Relaxed point defects in Hg2CdS3 (Cc)

Each is one defect in a periodic cell, named by the atoms that it adds and removes. Nearby atoms may have rearranged, and its site needn't be the most stable one. Unless it was free, the lattice is the bulk crystal's, which may come from another functional.

P in place of one S atom (Cd8Hg16PS23, charge +1), loosely relaxed in r2SCAN+rVV10:
48
Lattice="6.0081 -6.2342 -6.7921 6.0081 6.2342 -6.7921 8.391 -6.2342 6.7931" pbc="T T T"
Hg 10.892 -0.959 -10.209
S 13.288 -0.979 -9.373
S 9.81 -3.105 -9.278
S 9.607 0.982 -9.219
Hg 13.173 -5.248 -6.879
Cd 13.2 -0.968 -6.85
Hg 16.65 -3.152 -6.721
Hg 9.727 -3.113 -6.643
Hg 9.399 0.941 -6.551
S 15.594 -5.318 -5.969
S 12.14 -3.092 -5.989
S 11.887 0.996 -5.963
S 8.39 3.171 -5.963
S 8.294 -5.076 -5.84
S 8.296 -1.159 -5.822
Cd 12.104 1.191 -3.474
Cd 15.644 -5.273 -3.447
Hg 4.231 -3.097 -3.415
Hg 12.117 -3.046 -3.401
Cd 4.901 1.051 -3.428
Hg 8.328 3.113 -3.399
Hg 12.061 -7.494 -3.335
Cd 8.63 -5.219 -3.324
Hg 8.425 -1.267 -3.234
Hg 15.779 -9.386 -2.765
S 11.093 -5.256 -2.723
S 11.013 -0.913 -2.724
S 14.563 -3.139 -2.621
S 7.285 0.964 -2.623
S 10.756 -9.416 -2.497
S 14.47 -7.297 -2.501
S 3.604 -0.902 -2.483
P 8.109 -3.233 -1.821
Hg 6.272 -3.01 -0.271
Hg 10.856 -5.199 -0.184
Cd 10.808 -1.03 -0.234
Hg 14.403 -3.132 -0.091
S 9.327 -3.126 -0.034
Cd 14.323 -7.247 0.055
Cd 3.409 -0.898 0.063
Hg 14.246 -11.477 0.168
S 9.595 -7.194 0.794
S 13.17 -5.159 0.849
S 13.102 -1.137 0.841
S 13.125 -9.315 0.91
S 5.798 -0.915 0.915
Hg 9.57 -7.195 3.33
S 8.417 -5.176 4.329

P in place of one S atom (Cd8Hg16PS23, charge +3), relaxed in r2SCAN+rVV10:
48
Lattice="6.0081 -6.2342 -6.7921 6.0081 6.2342 -6.7921 8.391 -6.2342 6.7931" pbc="T T T"
Hg 10.772 -1.006 -10.202
S 13.203 -1.11 -9.401
S 9.705 -3.107 -9.226
S 9.623 1.012 -9.229
Hg 13.331 -4.944 -6.947
Cd 13.3 -1.128 -6.91
Hg 16.795 -3.158 -6.837
Cd 5.972 -0.974 -6.707
Hg 5.887 -5.312 -6.638
Hg 9.634 -3.103 -6.62
Hg 9.325 0.866 -6.632
S 8.465 3.169 -6.063
S 15.639 -5.25 -5.965
S 11.915 0.843 -6.044
S 12.047 -3.07 -5.924
S 8.299 -5.117 -5.809
S 8.281 -1.162 -5.682
Hg 8.441 3.117 -3.552
Hg 4.243 -3.105 -3.53
Cd 12.048 1.131 -3.497
Hg 12.06 -7.331 -3.427
Cd 15.664 -5.254 -3.438
Cd 4.796 1.097 -3.444
Cd 8.473 -5.352 -3.302
Hg 12.199 -2.988 -3.34
Hg 8.25 -1.155 -3.03
Hg 15.658 -9.364 -2.722
S 10.943 -5.151 -2.749
S 10.88 -0.943 -2.745
S 7.215 1.072 -2.659
S 10.816 -9.344 -2.603
S 14.572 -3.126 -2.611
S 14.42 -7.224 -2.485
S 3.658 -0.939 -2.495
P 8.208 -3.232 -1.724
Hg 10.927 -5.531 -0.258
Cd 10.853 -0.912 -0.239
S 9.41 -3.154 -0.109
Hg 14.437 -3.134 -0.077
Cd 3.489 -0.868 0.037
Hg 6.228 -3.096 0.328
S 13.202 -9.335 0.85
S 13.156 -5.128 0.835
S 13.101 -1.17 0.847
S 5.964 -0.799 0.758
S 9.61 -7.3 0.854
Hg 9.634 -7.167 3.427
S 8.352 -5.202 4.31

P in place of one S atom (Cd8Hg16PS23, charge +2, atomic moments summing to 0.6 μB), loosely relaxed in r2SCAN+rVV10:
48
Lattice="6.0081 -6.2342 -6.7921 6.0081 6.2342 -6.7921 8.391 -6.2342 6.7931" pbc="T T T"
Hg 10.818 -1 -10.197
S 13.24 -1.057 -9.4
S 9.734 -3.109 -9.241
S 9.627 1.007 -9.228
Hg 13.298 -5.013 -6.938
Cd 13.268 -1.082 -6.898
Hg 16.767 -3.158 -6.819
Cd 5.958 -0.973 -6.723
Hg 5.894 -5.305 -6.64
Hg 9.657 -3.095 -6.624
Hg 9.328 0.877 -6.611
S 15.638 -5.27 -5.972
S 11.886 0.853 -5.997
S 8.45 3.175 -6.049
S 12.071 -3.074 -5.937
S 8.306 -5.111 -5.819
S 8.273 -1.165 -5.713
Hg 4.249 -3.103 -3.512
Cd 12.078 1.127 -3.469
Hg 8.435 3.143 -3.523
Hg 12.075 -7.38 -3.426
Cd 15.665 -5.251 -3.446
Cd 4.832 1.085 -3.443
Cd 8.517 -5.265 -3.295
Hg 12.137 -3.015 -3.34
Hg 8.268 -1.171 -3.051
Hg 15.692 -9.369 -2.74
S 10.994 -5.209 -2.748
S 10.901 -0.934 -2.729
S 7.237 1.081 -2.662
S 10.821 -9.367 -2.584
S 14.553 -3.138 -2.614
S 14.449 -7.244 -2.495
S 3.647 -0.93 -2.499
P 8.107 -3.228 -1.73
Hg 10.865 -5.385 -0.228
Cd 10.814 -0.99 -0.228
S 9.36 -3.156 -0.06
Hg 14.425 -3.127 -0.077
Cd 3.49 -0.874 0.041
Hg 6.28 -3.104 0.193
S 9.609 -7.275 0.824
S 13.15 -5.133 0.835
S 13.093 -1.158 0.848
S 5.936 -0.821 0.788
S 13.192 -9.333 0.855
Hg 9.618 -7.206 3.381
S 8.395 -5.207 4.31

P in place of one S atom (Cd16Hg32PS47, charge -1), relaxed in r2SCAN+rVV10:
96
Lattice="14.3991 0 0.001 -2.4083 12.4685 6.7923 -2.4083 -12.4685 6.7923" pbc="T T T"
S 5.987 -1.065 0.84
S 13.187 -1.029 0.845
S 2.421 0.981 0.807
S 9.587 1.015 0.86
Cd 2.44 0.949 3.342
Cd 5.996 -5.211 3.383
Cd 13.194 -5.198 3.385
Hg 2.396 -3.145 3.373
Hg 9.63 -3.127 3.392
Hg 6.027 -1.069 3.392
Hg 13.183 -0.964 3.411
Cd 9.543 1.045 3.386
Hg 5.921 3.176 3.434
Hg 9.594 5.191 3.402
Hg -1.026 3.142 3.482
Hg 2.293 5.071 3.487
S 1.178 -5.213 4.228
S 8.379 -5.193 4.241
S 4.801 -3.146 4.236
S 12.024 -3.121 4.239
S 4.822 1.009 4.236
S 11.924 1.076 4.22
P 1.28 2.989 4.179
S 8.361 3.113 4.237
S 11.981 5.208 4.247
S 1.204 7.312 4.207
S 8.389 7.299 4.233
S 11.999 -7.257 4.258
S 4.793 -7.25 4.283
S 1.194 -1.073 4.251
S 8.416 -1.047 4.262
S 4.793 5.285 4.256
Hg 1.191 3.099 6.589
Hg 1.175 7.203 6.744
Hg -2.415 -11.372 6.82
Hg 4.767 -11.424 6.812
Hg 8.385 -9.357 6.802
Hg 1.139 -9.313 6.848
Cd -2.396 -7.293 6.788
Cd 4.76 -7.274 6.808
Hg 1.191 -5.177 6.774
Hg 8.399 -5.21 6.799
Hg 4.793 -3.099 6.787
Hg 11.984 -3.134 6.793
Cd 1.185 -0.984 6.781
Cd 8.391 -1.032 6.789
Hg -2.35 1.023 6.753
Hg 4.772 1.112 6.788
Hg 8.413 3.103 6.787
Cd -2.393 5.198 6.772
Cd 4.793 5.181 6.776
Hg 8.4 7.258 6.782
Hg 4.793 9.311 6.788
Hg -2.404 9.361 6.797
Cd 1.203 11.386 6.758
Cd 8.396 11.433 6.791
S 7.15 -7.275 7.637
S 3.595 -5.187 7.65
S 0.003 -3.073 7.61
S 7.2 -3.103 7.635
S 3.58 -1.015 7.621
S 10.776 -1.039 7.629
S 7.189 1.024 7.649
S 10.812 3.122 7.625
S 7.178 5.185 7.635
S 0.009 9.331 7.621
S 7.201 9.36 7.632
S 3.571 -9.338 7.66
S 10.758 -9.318 7.659
S -0.024 -7.218 7.656
S 10.796 -5.224 7.659
S -0.001 1.045 7.701
S 3.572 3.155 7.676
S -0.02 5.156 7.651
S 3.583 7.241 7.651
S 10.799 7.257 7.65
Cd -3.603 -5.212 10.194
Cd 3.601 -5.155 10.176
Hg 0.008 -3.087 10.15
Hg 7.208 -3.089 10.188
Hg 3.601 -1.002 10.169
Hg 10.787 -1.021 10.178
Cd -0.021 1.059 10.216
Cd 7.197 1.051 10.176
Hg -3.604 3.125 10.164
Hg 3.589 3.138 10.205
Hg -0.009 5.17 10.182
Hg 7.192 5.192 10.189
S 2.405 -3.093 11.03
S 9.607 -3.126 11.034
S -1.209 -1.019 11.033
S 9.571 1.051 11.042
S 5.994 3.104 11.042
S 5.997 -1.006 11.053
S 2.367 1.054 11.052
S -1.222 3.109 11.074

One interstitial Cu atom (Cd8CuHg16S24), relaxed in r2SCAN+rVV10 with the lattice free:
49
Lattice="-6.0592 -6.2756 6.8145 -5.9794 6.2747 6.8844 -8.3042 18.7339 -6.7613" pbc="T T T"
Hg -5.968 11.217 -3.484
Hg -9.557 17.774 -3.279
S -7.042 13.424 -2.609
S -10.712 15.57 -2.609
S -10.777 19.837 -2.437
Hg -10.862 15.565 -0.109
Hg -3.532 3.196 0.085
Hg -7.205 9.355 0.088
Cd -10.732 11.466 0.077
Hg -14.336 13.506 0.084
Cd -14.299 17.686 0.1
Hg -14.221 21.93 0.208
S -4.732 5.297 0.905
S -8.339 11.487 0.945
S -11.875 17.682 0.887
S -8.37 7.262 0.98
S -11.897 9.392 0.955
S -11.922 13.515 0.995
Cd -4.865 1.032 3.448
Hg -4.681 5.309 3.46
Cd -8.379 7.286 3.519
Hg -11.991 9.355 3.514
Hg -8.316 11.284 3.494
Cd -12.033 13.42 3.536
Hg -15.568 15.617 3.523
Cd -15.437 19.772 3.521
S -6.022 -1.026 4.326
Cu -7.801 4.132 4.345
S -5.89 3.197 4.374
S -9.615 5.246 4.405
S -5.974 7.346 4.355
S -9.587 9.32 4.41
S -13.218 11.395 4.441
S -13.147 15.525 4.412
S -16.667 17.75 4.428
S -9.64 13.372 4.479
Hg -13.039 7.119 6.713
Hg -16.74 13.558 6.939
Cd -9.579 5.302 6.954
Cd -13.105 11.527 6.989
Hg -9.534 1.189 7.052
S -14.356 9.331 7.448
S -7.185 -3.105 7.731
S -7.116 1.054 7.738
S -10.832 3.228 7.731
S -7.184 5.26 7.795
S -10.765 7.369 7.812
Hg -14.831 8.573 9.644
Hg -10.845 3.147 10.289

One S vacancy (Cd8Hg16S23), relaxed in r2SCAN+rVV10:
47
Lattice="6.0081 -6.2342 -6.7921 6.0081 6.2342 -6.7921 8.391 -6.2342 6.7931" pbc="T T T"
Hg 10.669 -0.919 -10.16
S 9.5 -3.069 -9.393
S 13.163 -1.115 -9.347
S 9.757 1.266 -9.271
Hg 9.57 -3.034 -6.823
Cd 6.021 -1.039 -6.778
Cd 13.212 -0.955 -6.8
Hg 13.152 -5.169 -6.724
Hg 9.616 0.951 -6.661
Hg 6.017 3.119 -6.716
S 8.384 -5.195 -6.006
S 12 -3.032 -5.962
S 15.625 -5.213 -5.916
S 8.443 3.136 -5.912
S 8.354 -1.067 -5.738
Cd 8.656 -5.684 -3.591
Cd 11.922 1.025 -3.511
Hg 12.092 -7.304 -3.411
Cd 15.741 -5.109 -3.378
Hg 11.97 -2.997 -3.383
Cd 4.774 1.113 -3.361
Hg 8.451 2.956 -3.33
Hg 5.447 -3.008 -3.116
Hg 7.985 -1.544 -3.116
S 10.85 -5.182 -2.556
S 3.695 -1.06 -2.576
S 10.584 -1.008 -2.639
S 10.879 -9.362 -2.477
S 14.501 -7.194 -2.525
S 14.393 -3.125 -2.526
S 7.167 0.943 -2.516
Hg 7.128 -3 -0.72
Cd 3.622 -1.039 -0.051
Cd 10.763 -1.041 -0.092
Hg 14.278 -11.382 -0.024
Hg 10.883 -9.364 0.141
Hg 10.75 -5.133 0.072
S 6.093 -5.025 0.721
S 9.408 -3.064 0.668
S 6.028 -1.111 0.806
S 13.134 -1.031 0.834
S 9.602 -7.271 0.851
S 13.181 -5.207 0.87
S 13.301 -9.309 1.064
Hg 9.422 -3.128 3.251
Hg 9.657 -7.311 3.44
S 8.323 -5.233 4.197

Hg in place of one Cd atom (Cd7Hg17S24, charge +2), relaxed in r2SCAN+rVV10:
48
Lattice="6.0081 -6.2342 -6.7921 6.0081 6.2342 -6.7921 8.391 -6.2342 6.7931" pbc="T T T"
Hg 10.595 -1.161 -10.053
S 13.111 -1.267 -9.355
S 9.606 1.057 -9.386
S 9.489 -3.269 -9.29
Hg 13.428 -5.22 -6.867
Hg 9.84 -3.173 -6.785
Cd 6.07 -1.059 -6.834
Cd 13.269 -0.984 -6.823
Hg 9.533 1.027 -6.831
Hg 6.082 3.162 -6.815
S 12.25 -3.125 -6.061
S 8.473 -1.131 -6.056
S 15.79 -5.221 -5.987
S 8.498 3.196 -6.036
S 11.974 0.97 -5.949
S 9.13 -5.186 -5.228
Hg 11.946 -7.242 -3.564
Hg 11.927 -3.144 -3.551
S 10.304 -5.201 -3.475
Cd 15.624 -5.188 -3.475
Hg 8.536 -0.968 -3.547
Hg 8.561 3.03 -3.521
Cd 4.885 1.036 -3.372
Cd 12.002 1.03 -3.418
Hg 15.427 -9.235 -3.291
Hg 4.606 -2.95 -3.23
Hg 7.433 -5.178 -2.893
S 10.89 -9.322 -2.56
S 14.294 -7.135 -2.553
S 14.287 -3.248 -2.555
S 10.866 -1.069 -2.558
S 7.279 1.038 -2.623
S 7.103 -2.867 -2.509
S 3.468 -0.859 -2.455
Hg 13.83 -11.393 -0.046
Hg 10.825 -9.282 -0.011
Cd 10.859 -1.113 -0.035
Hg 7.218 -3.253 0.092
Cd 3.776 -0.978 0.054
Hg 10.904 -5.192 0.641
S 6.194 -1.049 0.71
S 9.611 -7.266 0.907
S 13.348 -5.203 0.875
S 9.633 -3.102 0.9
S 13.225 -1.098 0.936
S 13.229 -9.241 0.961
Hg 9.421 -7.381 3.518
S 8.374 -5.187 4.298

Hg in place of one Cd atom (Cd15Hg33S48), relaxed in r2SCAN+rVV10:
96
Lattice="14.3991 0 0.001 -2.4083 12.4685 6.7923 -2.4083 -12.4685 6.7923" pbc="T T T"
S 5.984 -1.05 0.845
S 13.183 -1.049 0.844
S 2.405 1.018 0.845
S 9.602 1.016 0.865
Cd -1.197 -5.198 3.389
Cd 5.998 -5.197 3.388
Hg 2.408 -3.123 3.392
Hg 9.6 -3.113 3.398
Hg -1.203 -1.052 3.392
Hg 5.995 -1.039 3.396
Hg 2.391 1.042 3.392
Cd 9.602 1.038 3.392
Hg 6.001 3.134 3.398
Hg 13.185 3.124 3.398
Hg 2.395 5.203 3.392
Hg 9.592 5.204 3.403
S 1.177 -5.196 4.247
S 8.379 -5.195 4.244
S 4.801 -3.134 4.246
S 12.001 -3.14 4.249
S 11.986 1.037 4.246
S 8.408 3.104 4.247
S 1.18 7.284 4.245
S 8.372 7.283 4.247
S 4.796 -7.254 4.26
S 12.004 -7.259 4.261
S 1.19 -1.047 4.264
S 8.4 -1.024 4.261
S 4.793 1.046 4.251
S 1.19 3.122 4.252
S 4.795 5.215 4.257
S 11.997 5.22 4.263
Hg -2.406 -11.431 6.796
Hg 4.79 -11.429 6.795
Hg 1.199 -9.364 6.786
Hg 8.396 -9.365 6.791
Cd -2.402 -7.278 6.784
Cd 4.793 -7.276 6.784
Hg 1.188 -5.204 6.795
Hg 8.393 -5.201 6.798
Hg -2.4 -3.135 6.796
Hg 4.793 -3.133 6.796
Cd 1.193 -1.05 6.788
Cd 8.396 -1.047 6.787
Hg -2.405 1.035 6.801
Hg 4.798 1.033 6.805
Hg 1.194 3.106 6.801
Hg 8.404 3.104 6.796
Cd -2.402 5.193 6.786
Cd 4.795 5.19 6.783
Hg 1.19 7.267 6.797
Hg 8.395 7.269 6.8
Hg -2.404 9.335 6.797
Hg 4.796 9.335 6.792
Cd 1.195 11.418 6.785
Cd 8.393 11.423 6.784
S 3.596 -9.337 7.641
S 10.8 -9.34 7.642
S -0.023 -7.286 7.636
S 7.174 -7.284 7.641
S -0.002 -3.111 7.645
S 7.196 -3.109 7.643
S 10.779 -1.051 7.641
S 3.573 -1.049 7.638
S 3.596 3.127 7.639
S 10.804 3.129 7.642
S -0.026 5.19 7.647
S 7.177 5.184 7.639
S -0.005 9.359 7.64
S 7.197 9.361 7.642
S 3.59 -5.219 7.655
S 10.795 -5.222 7.659
S -0.002 1.013 7.655
S 7.201 1.016 7.66
S 3.593 7.248 7.655
S 10.794 7.249 7.66
Cd -3.608 -5.193 10.181
Cd 3.585 -5.193 10.179
Hg -0.01 -3.103 10.189
Hg 7.192 -3.107 10.194
Hg -3.612 -1.039 10.194
Hg 3.585 -1.04 10.19
Cd -0.009 1.038 10.177
Cd 7.192 1.038 10.185
Hg -3.603 3.124 10.189
Hg 3.591 3.128 10.188
Hg -0.014 5.194 10.197
Hg 7.197 5.194 10.192
S 2.39 -3.13 11.037
S 9.593 -3.131 11.041
S 2.37 1.046 11.034
S 9.572 1.044 11.034
S -1.204 3.101 11.031
S 5.994 3.103 11.035
S -1.21 -1.018 11.053
S 5.987 -1.021 11.052

One interstitial S atom (Cd8Hg16S25), relaxed in r2SCAN+rVV10:
49
Lattice="6.0081 -6.2342 -6.7921 6.0081 6.2342 -6.7921 8.391 -6.2342 6.7931" pbc="T T T"
S 10.008 1.09 -10.408
Hg 14.441 -3.1 -10.119
Hg 10.937 -1.231 -10.14
S 9.645 -3.179 -9.341
S 13.314 -1.003 -9.284
S 8.849 1.587 -8.775
Hg 6.157 3.09 -6.888
Hg 13.198 -5.197 -6.779
Hg 9.59 -3.194 -6.758
Cd 13.323 -1.106 -6.764
Hg 9.817 0.928 -6.524
S 8.463 -5.319 -6.014
S 15.626 -5.214 -6.004
S 12.024 -3.1 -5.967
S 8.447 -1.103 -5.896
S 8.473 3.106 -5.853
Hg 5.232 -2.863 -3.668
Cd 8.454 -5.237 -3.497
Cd 15.231 -5.16 -3.522
Cd 4.816 1.027 -3.491
Hg 11.897 -7.377 -3.416
Hg 11.787 -3.053 -3.409
Cd 12.174 1.042 -3.388
Hg 8.441 -0.924 -3.33
S 14.365 -7.332 -2.698
S 10.827 -5.235 -2.601
S 14.224 -3.039 -2.628
S 3.737 -1.084 -2.635
S 7.166 1.079 -2.55
S 10.851 -9.466 -2.53
S 7.437 -3.132 -2.541
S 10.843 -0.913 -2.519
Cd 14.572 -7.138 -0.206
Cd 3.635 -1.161 -0.102
Hg 14.395 -11.474 -0.031
Hg 10.873 -5.215 -0.036
Hg 7.279 -3.075 0.02
Cd 10.915 -1.016 0.025
Hg 10.918 -9.394 0.072
S 13.393 -9.229 0.576
S 9.705 -7.299 0.817
S 13.294 -5.205 0.776
S 9.714 -3.106 0.777
S 6.004 -1.06 0.807
S 13.311 -1.118 0.777
S 6.196 -5.228 0.868
Hg 9.633 -3.146 3.325
Hg 9.704 -7.402 3.387
S 8.551 -5.253 4.191

One interstitial S atom (Cd8Hg16S25, charge +2), loosely relaxed in r2SCAN+rVV10:
49
Lattice="6.0081 -6.2342 -6.7921 6.0081 6.2342 -6.7921 8.391 -6.2342 6.7931" pbc="T T T"
Hg 14.498 -3.124 -10.059
Hg 10.784 -1.009 -10.032
S 9.57 -3.192 -9.476
S 9.541 1.047 -9.367
S 13.195 -1.115 -9.225
Hg 8.819 -3.456 -7.15
Hg 13.376 -5.368 -7.052
Hg 9.5 0.99 -6.832
Cd 13.131 -1.06 -6.693
Hg 6.171 3.149 -6.444
S 8.394 -1.173 -6.112
S 8.088 -5.481 -5.96
S 15.699 -5.175 -5.977
S 11.903 0.943 -5.903
S 8.568 3.108 -5.844
S 12.715 -3.337 -5.499
S 10.798 -3.823 -4.948
Hg 8.3 -1.295 -3.61
Hg 11.913 -7.102 -3.513
Cd 15.553 -5.228 -3.487
Hg 15.438 -9.288 -3.446
Cd 8.285 -5.325 -3.427
Hg 4.779 -3.153 -3.399
Cd 4.887 1.011 -3.433
Cd 11.949 1.194 -3.397
S 10.869 -4.778 -3.087
S 7.307 0.939 -2.736
S 14.319 -7.213 -2.593
Hg 12.555 -2.309 -2.613
S 3.684 -1.017 -2.586
S 10.883 -9.187 -2.519
S 7.194 -3.249 -2.546
S 10.678 -0.856 -2.504
S 14.745 -3.124 -2.309
Hg 14.027 -11.588 -0.103
Cd 14.361 -7.286 -0.079
Cd 3.591 -1.056 -0.072
Hg 10.903 -9.332 0.043
Hg 6.955 -3.207 -0.005
Cd 10.724 -1.068 0.051
Hg 10.782 -5.116 0.509
S 5.987 -1.005 0.737
S 13.279 -9.36 0.84
S 9.583 -7.281 0.785
S 13.225 -5.22 0.802
S 9.443 -3.094 0.774
S 13.076 -1.169 0.949
Hg 9.698 -7.233 3.347
S 8.357 -5.219 4.177

One interstitial S atom (Cd8Hg16S25, charge +4), relaxed in r2SCAN+rVV10:
49
Lattice="6.0081 -6.2342 -6.7921 6.0081 6.2342 -6.7921 8.391 -6.2342 6.7931" pbc="T T T"
Hg 10.595 -0.97 -10.02
Hg 13.525 -3.296 -9.68
S 9.674 -3.203 -9.401
S 13.141 -0.972 -9.363
S 9.652 1.204 -9.314
Hg 9.396 -3.063 -6.894
Hg 6.028 -5.296 -6.791
Cd 13.126 -1.152 -6.822
Cd 6.076 -1.064 -6.787
Hg 9.721 1.035 -6.808
Hg 13.319 -4.929 -6.708
Hg 16.836 -3.085 -6.27
S 8.452 -5.252 -6.069
S 12.077 0.952 -5.952
S 15.628 -5.255 -5.895
S 11.851 -3.142 -5.942
S 8.438 -0.953 -5.948
S 8.772 3.262 -5.657
S 10.149 -8.137 -4.513
Cd 8.47 -5.304 -3.577
Hg 5.002 -3.115 -3.506
Hg 8.704 -1.205 -3.47
Cd 4.789 0.948 -3.459
Cd 12.032 1.16 -3.473
Hg 12.066 -2.995 -3.419
Cd 15.685 -5.253 -3.339
S 10.754 -9.159 -2.861
S 3.515 -1.134 -2.895
Hg 12.482 -6.576 -2.785
S 7.345 -3.192 -2.672
S 14.468 -3.182 -2.573
S 14.668 -7.416 -2.535
S 10.739 -5.023 -2.479
S 10.964 -0.905 -2.518
S 7.124 0.641 -2.403
Cd 3.522 -0.897 -0.494
Hg 7.329 -3.417 -0.192
Hg 13.943 -3.054 -0.159
Cd 10.896 -0.991 -0.021
Hg 10.792 -5.16 0.168
S 13.264 -9.385 0.721
S 9.52 -7.259 0.738
S 13.263 -5.241 0.808
S 9.618 -3.013 0.766
S 5.712 -1.424 1.017
S 13.216 -1.022 0.975
Hg 9.715 -3.375 3.225
Hg 9.366 -7.227 3.307
S 8.353 -5.174 4.251

One interstitial S atom (Cd8Hg16S25, charge +1, atomic moments summing to 0.7 μB), loosely relaxed in r2SCAN+rVV10:
49
Lattice="6.0081 -6.2342 -6.7921 6.0081 6.2342 -6.7921 8.391 -6.2342 6.7931" pbc="T T T"
S 10.08 0.985 -10.398
Hg 11.156 -1.431 -10.154
S 9.591 -3.138 -9.335
S 13.447 -1.055 -9.308
S 8.938 1.342 -8.829
Hg 13.184 -5.173 -6.854
Hg 6.133 3.059 -6.851
Hg 6.043 -5.278 -6.792
Hg 9.626 -3.181 -6.762
Cd 13.341 -1.11 -6.787
Hg 9.789 0.831 -6.292
S 8.482 -5.31 -6.019
S 15.623 -5.213 -6.041
S 12.043 -3.089 -5.965
S 12.21 0.991 -5.939
S 8.497 3.056 -5.928
S 8.39 -1.161 -5.831
Hg 5.16 -2.657 -3.788
Cd 15.159 -5.01 -3.608
Cd 8.473 -5.217 -3.518
Cd 4.772 1.064 -3.459
Hg 11.953 -7.313 -3.377
Hg 11.76 -3.01 -3.419
Cd 12.213 1.021 -3.397
Hg 8.549 3.052 -3.372
Hg 8.37 -1.035 -3.207
S 14.432 -7.219 -2.685
S 10.93 -9.443 -2.565
S 10.827 -5.195 -2.596
S 14.218 -2.961 -2.582
S 3.679 -1.05 -2.585
S 7.156 1.078 -2.602
S 7.269 -3.214 -2.547
S 10.803 -0.886 -2.523
Cd 14.541 -7.153 -0.188
Hg 10.858 -9.381 0.018
Hg 10.87 -5.193 -0.039
Hg 7.221 -3.052 0.029
Cd 3.67 -1.155 -0.048
Cd 10.908 -1.033 0.016
S 13.349 -9.272 0.563
S 9.672 -3.102 0.741
S 9.715 -7.285 0.816
S 13.272 -5.219 0.811
S 13.291 -1.122 0.821
S 6.03 -1.018 0.836
Hg 9.586 -3.078 3.265
Hg 9.658 -7.314 3.36
S 8.558 -5.183 4.227

One interstitial S atom (Cd8Hg16S25, charge +3, atomic moments summing to 0.7 μB), loosely relaxed in r2SCAN+rVV10:
49
Lattice="6.0081 -6.2342 -6.7921 6.0081 6.2342 -6.7921 8.391 -6.2342 6.7931" pbc="T T T"
Hg 14.489 -3.101 -10.076
Hg 10.773 -0.977 -10.047
S 9.563 -3.169 -9.521
S 9.502 1.048 -9.365
S 13.187 -1.086 -9.261
Hg 8.82 -3.353 -7.202
Hg 13.517 -5.591 -7.054
Hg 9.477 1.02 -6.852
Cd 13.131 -1.012 -6.756
Hg 6.146 3.139 -6.388
S 8.389 -1.145 -6.069
S 8.163 -5.401 -5.999
S 15.706 -5.125 -5.961
S 11.853 0.911 -5.857
S 8.55 3.121 -5.84
S 12.733 -3.348 -5.488
S 10.879 -3.776 -4.914
Hg 12.108 -7.374 -3.664
Hg 8.186 -1.25 -3.584
Cd 8.283 -5.307 -3.476
Cd 15.512 -5.205 -3.479
Hg 4.761 -3.178 -3.392
Cd 4.865 1.019 -3.426
Cd 11.899 1.167 -3.345
S 10.922 -4.861 -3.201
S 7.276 0.985 -2.703
S 14.359 -7.217 -2.556
S 7.184 -3.261 -2.551
S 3.689 -1.026 -2.603
S 10.854 -9.189 -2.485
Hg 12.561 -2.244 -2.505
S 10.634 -0.882 -2.479
S 14.729 -3.108 -2.277
Hg 14.08 -11.561 -0.12
Cd 3.542 -1.058 -0.104
Cd 14.35 -7.284 -0.03
Hg 7.001 -3.347 -0.027
Hg 10.924 -9.239 0.064
Cd 10.738 -1.04 0.082
Hg 10.755 -5.125 0.523
S 5.969 -1.08 0.662
S 9.535 -7.271 0.833
S 13.198 -5.22 0.809
S 9.442 -3.073 0.764
S 13.279 -9.37 0.857
S 13.098 -1.122 0.937
Hg 9.433 -3.069 3.326
Hg 9.7 -7.212 3.406
S 8.327 -5.208 4.163

One Cd vacancy (Cd7Hg16S24), relaxed in r2SCAN+rVV10:
47
Lattice="6.0081 -6.2342 -6.7921 6.0081 6.2342 -6.7921 8.391 -6.2342 6.7931" pbc="T T T"
Hg 14.222 -2.923 -10.069
Hg 10.921 -1.053 -9.856
S 13.337 -0.682 -9.514
S 9.561 -3.151 -9.299
S 9.547 1.054 -9.329
Cd 13.292 -0.873 -7.028
Hg 13.285 -5.214 -6.833
Cd 6.065 -1.081 -6.816
Hg 6.111 3.214 -6.803
Hg 9.753 -3.192 -6.728
Hg 9.502 1.023 -6.737
S 12.251 -3.01 -6.139
S 15.721 -5.228 -6
S 8.438 -1.126 -5.946
S 11.982 0.997 -5.939
S 8.479 3.195 -5.917
S 9.098 -5.211 -5.243
Hg 11.872 -7.245 -3.575
Hg 11.857 -3.115 -3.614
S 10.276 -5.194 -3.514
Cd 15.599 -5.189 -3.476
Cd 11.961 1.04 -3.416
Hg 15.494 -9.215 -3.308
Hg 8.252 -1.214 -3.311
Cd 4.848 1.042 -3.333
Hg 4.888 -3.071 -3.108
S 7.324 -3.459 -2.778
S 10.772 -9.334 -2.605
S 14.255 -7.155 -2.553
S 14.242 -3.234 -2.562
S 10.781 -1.054 -2.576
S 7.271 1.039 -2.631
S 3.548 -0.978 -2.464
Hg 7.185 -3.339 -0.316
Hg 10.816 -9.301 -0.061
Hg 13.804 -11.421 -0.047
Cd 10.826 -1.133 -0.041
Cd 3.784 -1.007 0.088
Hg 10.881 -5.179 0.654
S 6.236 -1.167 0.678
S 9.586 -7.277 0.897
S 13.338 -5.195 0.884
S 9.55 -3.114 0.876
S 13.19 -9.259 0.969
S 13.171 -1.102 0.98
Hg 9.482 -7.4 3.526
S 8.38 -5.186 4.284
